Relaxed structures from a DFT study of Mo(N(CH3)2)4 adsorbed on Mo(110) precovered with 9.1 C per nm²

They can include metastable forms and reference structures, such as a clean host or a free molecule. Learned potentials proposed many of the starting structures, and made any amorphous part.

A slab (C24H24Mo101N4), relaxed in rev-vdW-DF2 with the first 50 atoms held:
153
Lattice="13.6343 0 0 -4.5448 12.8545 0 0 0 27.5" pbc="T T F"
Mo 0 0 6
Mo 2.727 0 6
Mo 5.454 0 6
Mo 8.181 0 6
Mo 10.907 0 6
Mo -0.909 2.571 6
Mo 1.818 2.571 6
Mo 4.545 2.571 6
Mo 7.272 2.571 6
Mo 9.998 2.571 6
Mo -1.818 5.142 6
Mo 0.909 5.142 6
Mo 3.636 5.142 6
Mo 6.363 5.142 6
Mo 9.089 5.142 6
Mo -2.727 7.713 6
Mo 0 7.713 6
Mo 2.727 7.713 6
Mo 5.454 7.713 6
Mo 8.181 7.713 6
Mo -3.636 10.284 6
Mo -0.909 10.284 6
Mo 1.818 10.284 6
Mo 4.545 10.284 6
Mo 7.272 10.284 6
Mo 0.909 1.286 8.226
Mo 3.636 1.286 8.226
Mo 6.363 1.286 8.226
Mo 9.089 1.286 8.226
Mo 11.816 1.286 8.226
Mo 0 3.856 8.226
Mo 2.727 3.856 8.226
Mo 5.454 3.856 8.226
Mo 8.181 3.856 8.226
Mo 10.907 3.856 8.226
Mo -0.909 6.427 8.226
Mo 1.818 6.427 8.226
Mo 4.545 6.427 8.226
Mo 7.272 6.427 8.226
Mo 9.999 6.427 8.226
Mo -1.818 8.998 8.226
Mo 0.909 8.998 8.226
Mo 3.636 8.998 8.226
Mo 6.363 8.998 8.226
Mo 9.089 8.998 8.226
Mo -2.727 11.569 8.226
Mo 0 11.569 8.226
Mo 2.727 11.569 8.226
Mo 5.454 11.569 8.226
Mo 8.181 11.569 8.226
Mo -1.034 10.371 10.288
Mo 2.719 0.047 10.44
Mo -0.913 2.625 10.373
Mo 1.806 2.585 10.356
Mo 0.948 5.149 10.369
Mo -2.715 7.741 10.435
Mo 5.505 7.676 10.401
Mo 8.184 7.676 10.415
Mo 4.524 10.198 10.44
Mo 7.269 10.296 10.402
Mo 0.865 12.803 10.385
Mo 0.024 0.062 10.511
Mo 4.587 2.489 10.507
Mo 7.322 2.554 10.504
Mo 10.046 2.591 10.486
Mo 3.673 5.069 10.498
Mo 6.424 5.123 10.509
Mo -1.781 5.209 10.478
Mo 9.145 5.163 10.454
Mo 9.93 10.32 10.546
Mo 3.596 12.816 10.514
Mo 6.331 12.826 10.502
Mo 2.788 7.68 10.622
Mo 0.038 7.771 10.572
Mo 1.772 10.25 10.621
C 0.073 9.501 11.835
C 3.096 9.99 12.172
Mo 8.914 8.775 12.54
C 0.155 0.452 12.636
Mo 9.18 1.349 12.633
Mo 12.047 1.448 12.603
Mo 5.576 3.812 12.613
Mo 0.114 3.87 12.57
Mo -0.721 6.411 12.645
Mo 4.65 6.551 12.617
Mo 6.39 9.053 12.563
Mo -1.924 9.168 12.649
Mo -0.078 11.466 12.593
Mo 8.006 11.496 12.623
Mo 6.235 0.926 12.699
C 4.449 2.061 12.701
Mo 2.684 3.015 12.712
Mo 8.513 4.144 12.716
Mo 1.927 5.863 12.654
Mo 4.929 11.245 12.722
C 3.407 12.59 12.716
Mo 11.161 3.942 12.752
Mo 10.181 6.532 12.829
C 7.372 2.556 12.877
C 3.675 4.778 12.868
Mo 7.288 6.565 12.949
C -3.652 10.44 12.905
Mo -2.724 12.185 12.866
C 6.274 12.746 12.865
C 2.973 7.611 12.956
Mo 1.396 8.82 13.221
C -1.962 7.564 13.762
C 5.808 7.637 13.916
Mo 2.361 11.267 13.909
C 12.571 2.892 13.972
C 8.768 5.669 13.971
Mo 3.697 0.727 14.107
Mo 0.777 1.682 14.102
Mo 4.104 8.901 14.086
C 0.843 12.535 14.208
C 1.942 0.3 14.857
H -1.019 9.668 15.203
N 0.792 8.528 15.327
H 1.278 6.462 15.447
H -0.45 6.845 15.629
H 4.916 11.533 15.586
H 3.288 6.635 15.85
C 0.571 7.178 15.888
C -0.174 9.483 15.891
H 0.308 10.489 15.982
N 2.826 11.633 15.986
H 8.864 0.272 16.098
H 5.033 6.512 16.126
N 4.286 8.491 16.144
Mo 2.441 9.546 16.078
H 5.823 9.952 16.321
C 4.222 12.039 16.267
C 4.12 7.048 16.434
H 6.666 0.702 16.505
H 6.348 8.272 16.506
C 5.542 8.984 16.747
H 0.923 12.277 16.729
C 1.988 12.511 16.83
H -0.555 9.145 16.865
H 0.685 7.184 16.988
H 4.495 11.825 17.318
H 3.93 6.855 17.502
H 5.47 9.091 17.841
H 2.294 12.426 17.886
N 2.292 9.404 18.117
H 0.536 10.629 18.159
H 3.983 8.264 18.729
C 1.203 10.076 18.827
C 3.138 8.812 19.143
H 0.59 9.338 19.381
H 1.596 10.792 19.576
H 2.553 8.108 19.769
H 3.536 9.588 19.828

A slab (C24H24Mo101N4), relaxed in rev-vdW-DF2 with the first 50 atoms held:
153
Lattice="13.6343 0 0 -4.5448 12.8545 0 0 0 27.5" pbc="T T F"
Mo 0 0 6
Mo 2.727 0 6
Mo 5.454 0 6
Mo 8.181 0 6
Mo 10.907 0 6
Mo -0.909 2.571 6
Mo 1.818 2.571 6
Mo 4.545 2.571 6
Mo 7.272 2.571 6
Mo 9.998 2.571 6
Mo -1.818 5.142 6
Mo 0.909 5.142 6
Mo 3.636 5.142 6
Mo 6.363 5.142 6
Mo 9.089 5.142 6
Mo -2.727 7.713 6
Mo 0 7.713 6
Mo 2.727 7.713 6
Mo 5.454 7.713 6
Mo 8.181 7.713 6
Mo -3.636 10.284 6
Mo -0.909 10.284 6
Mo 1.818 10.284 6
Mo 4.545 10.284 6
Mo 7.272 10.284 6
Mo 0.909 1.286 8.226
Mo 3.636 1.286 8.226
Mo 6.363 1.286 8.226
Mo 9.089 1.286 8.226
Mo 11.816 1.286 8.226
Mo 0 3.856 8.226
Mo 2.727 3.856 8.226
Mo 5.454 3.856 8.226
Mo 8.181 3.856 8.226
Mo 10.907 3.856 8.226
Mo -0.909 6.427 8.226
Mo 1.818 6.427 8.226
Mo 4.545 6.427 8.226
Mo 7.272 6.427 8.226
Mo 9.999 6.427 8.226
Mo -1.818 8.998 8.226
Mo 0.909 8.998 8.226
Mo 3.636 8.998 8.226
Mo 6.363 8.998 8.226
Mo 9.089 8.998 8.226
Mo -2.727 11.569 8.226
Mo 0 11.569 8.226
Mo 2.727 11.569 8.226
Mo 5.454 11.569 8.226
Mo 8.181 11.569 8.226
Mo -1.001 10.342 10.29
Mo 0.86 12.8 10.292
Mo 2.705 0.035 10.449
Mo -0.912 2.619 10.357
Mo 1.794 2.606 10.434
Mo 9.12 5.148 10.433
Mo 0.933 5.176 10.397
Mo 5.522 7.657 10.429
Mo 8.207 7.7 10.45
Mo 4.563 10.186 10.403
Mo 7.296 10.292 10.42
Mo 0.005 0.09 10.537
Mo 4.551 2.477 10.5
Mo 7.298 2.552 10.452
Mo 10.006 2.57 10.466
Mo 3.671 5.056 10.512
Mo 6.407 5.106 10.528
Mo -1.793 5.168 10.481
Mo -2.701 7.743 10.498
Mo 0.069 7.779 10.518
Mo 3.627 12.801 10.476
Mo 6.327 12.801 10.476
Mo 1.751 10.287 10.556
Mo 9.963 10.349 10.554
Mo 2.809 7.719 10.711
C 0.177 9.586 11.847
C 3.195 9.917 11.997
Mo 6.307 0.911 12.526
Mo 9.136 1.307 12.643
Mo 11.95 1.443 12.56
C 4.516 1.959 12.632
Mo -0.941 6.603 12.629
Mo 9.08 8.81 12.608
Mo 6.398 9.045 12.597
Mo -0.098 11.665 12.591
Mo 5.559 3.744 12.651
Mo 0.084 3.778 12.708
Mo 11.039 3.843 12.709
Mo 8.374 4.053 12.731
Mo 1.954 5.78 12.723
Mo 9.944 6.208 12.737
Mo 4.606 6.529 12.683
Mo -1.84 9.612 12.659
Mo 4.936 11.213 12.705
Mo 8.021 11.498 12.655
C 3.384 12.529 12.67
C 0.029 0.445 12.752
Mo 2.746 2.873 12.837
Mo 7.216 6.6 12.894
C -3.659 10.611 12.939
Mo -2.734 12.43 12.855
C 6.229 12.72 12.877
C 3.704 4.697 12.961
C 2.88 7.598 12.99
C -2.643 7.851 12.967
C 7.345 2.468 13.122
Mo 1.161 8.674 13.324
Mo 2.262 11.03 13.534
C 0.241 5.534 13.732
C 5.724 7.689 13.943
C 8.493 5.566 14.001
C 12.278 2.872 14.062
Mo 3.981 8.897 14.108
Mo 4.199 0.68 14.2
C 2.339 1.215 14.192
Mo 0.405 1.786 14.232
H -1.471 8.523 15.436
N 0.647 8.456 15.431
H 5.938 0.761 15.505
H -0.693 10.117 15.519
N 2.433 11.784 15.57
H 4.542 11.983 15.552
H 8.196 0.657 15.678
H 1.616 6.587 15.763
H 0.347 12.098 15.838
C -0.622 9.078 15.877
H -0.13 6.558 15.962
Mo 2.268 9.693 15.963
C 3.669 12.457 16.014
C 1.316 12.615 16.035
H 3.504 6.707 16.074
C 0.772 7.165 16.147
N 4.168 8.724 16.188
H 5.431 10.434 16.267
H 5.208 6.915 16.496
H 6.252 8.877 16.466
C 4.197 7.322 16.659
C 5.343 9.444 16.725
H -0.716 9.036 16.977
H 5.913 0.002 17.112
H 3.764 12.436 17.116
H 0.885 7.34 17.233
H 3.936 7.234 17.727
H 0.316 10.877 17.734
H 5.293 9.565 17.819
N 2.145 9.816 18
C 1.003 10.551 18.527
H 3.815 8.801 18.826
C 2.954 9.398 19.131
H 1.317 11.451 19.096
H 0.413 9.919 19.222
H 3.328 10.27 19.706
H 2.355 8.787 19.837

A slab (C16Mo100), relaxed in rev-vdW-DF2 with the first 50 atoms held:
116
Lattice="13.6343 0 0 -4.5448 12.8545 0 0 0 27.5" pbc="T T F"
Mo 0 0 6
Mo 2.727 0 6
Mo 5.454 0 6
Mo 8.181 0 6
Mo 10.907 0 6
Mo -0.909 2.571 6
Mo 1.818 2.571 6
Mo 4.545 2.571 6
Mo 7.272 2.571 6
Mo 9.998 2.571 6
Mo -1.818 5.142 6
Mo 0.909 5.142 6
Mo 3.636 5.142 6
Mo 6.363 5.142 6
Mo 9.089 5.142 6
Mo -2.727 7.713 6
Mo 0 7.713 6
Mo 2.727 7.713 6
Mo 5.454 7.713 6
Mo 8.181 7.713 6
Mo -3.636 10.284 6
Mo -0.909 10.284 6
Mo 1.818 10.284 6
Mo 4.545 10.284 6
Mo 7.272 10.284 6
Mo 0.909 1.286 8.226
Mo 3.636 1.286 8.226
Mo 6.363 1.286 8.226
Mo 9.089 1.286 8.226
Mo 11.816 1.286 8.226
Mo 0 3.856 8.226
Mo 2.727 3.856 8.226
Mo 5.454 3.856 8.226
Mo 8.181 3.856 8.226
Mo 10.907 3.856 8.226
Mo -0.909 6.427 8.226
Mo 1.818 6.427 8.226
Mo 4.545 6.427 8.226
Mo 7.272 6.427 8.226
Mo 9.999 6.427 8.226
Mo -1.818 8.998 8.226
Mo 0.909 8.998 8.226
Mo 3.636 8.998 8.226
Mo 6.363 8.998 8.226
Mo 9.089 8.998 8.226
Mo -2.727 11.569 8.226
Mo 0 11.569 8.226
Mo 2.727 11.569 8.226
Mo 5.454 11.569 8.226
Mo 8.181 11.569 8.226
Mo -1.049 10.375 10.27
Mo 2.718 0.047 10.448
Mo -0.916 2.616 10.376
Mo 1.808 2.575 10.361
Mo 0.94 5.128 10.355
Mo -2.714 7.739 10.438
Mo 8.172 7.672 10.432
Mo 4.52 10.191 10.4
Mo 7.262 10.292 10.395
Mo 0.856 12.821 10.381
Mo 0.02 0.058 10.514
Mo 4.576 2.486 10.53
Mo 7.309 2.568 10.513
Mo 10.035 2.589 10.487
Mo 3.675 5.09 10.532
Mo 6.417 5.132 10.517
Mo -1.787 5.207 10.473
Mo 9.147 5.162 10.452
Mo 5.485 7.645 10.458
Mo 2.801 7.683 10.535
Mo 3.591 12.824 10.486
Mo 6.328 12.826 10.494
Mo 0.051 7.753 10.559
Mo 9.918 10.317 10.554
Mo 1.763 10.29 10.662
C 0.028 9.517 11.801
C 3.268 9.588 12.153
C 0.153 0.457 12.634
Mo 9.152 1.341 12.622
Mo 12.045 1.454 12.606
Mo 0.107 3.895 12.556
Mo 5.572 3.87 12.624
Mo 8.893 8.764 12.556
Mo 6.356 9.068 12.564
Mo -0.108 11.49 12.607
Mo 8.007 11.495 12.609
C 3.377 12.542 12.638
Mo 6.209 0.937 12.699
Mo 2.688 3.041 12.728
Mo 11.157 3.941 12.745
Mo 8.503 4.152 12.712
Mo 1.942 6.003 12.662
Mo -0.719 6.41 12.656
Mo -1.925 9.172 12.656
Mo 4.968 11.271 12.655
C 4.451 2.082 12.775
C 3.663 4.81 12.779
Mo 10.154 6.529 12.822
Mo 4.565 6.63 12.791
C 7.372 2.553 12.858
C -3.667 10.435 12.89
Mo -2.739 12.179 12.88
C 6.272 12.754 12.861
Mo 7.204 6.57 12.994
Mo 1.515 8.721 12.961
Mo 2.334 11.165 13.639
C -1.954 7.543 13.748
C 2.859 7.397 13.84
C 12.591 2.9 13.958
C 8.719 5.699 13.954
C 5.797 7.779 14.009
Mo 0.8 1.711 14.073
Mo 4.038 8.968 14.079
Mo 3.784 0.722 14.191
C 0.912 12.462 14.256
C 1.981 0.28 14.774
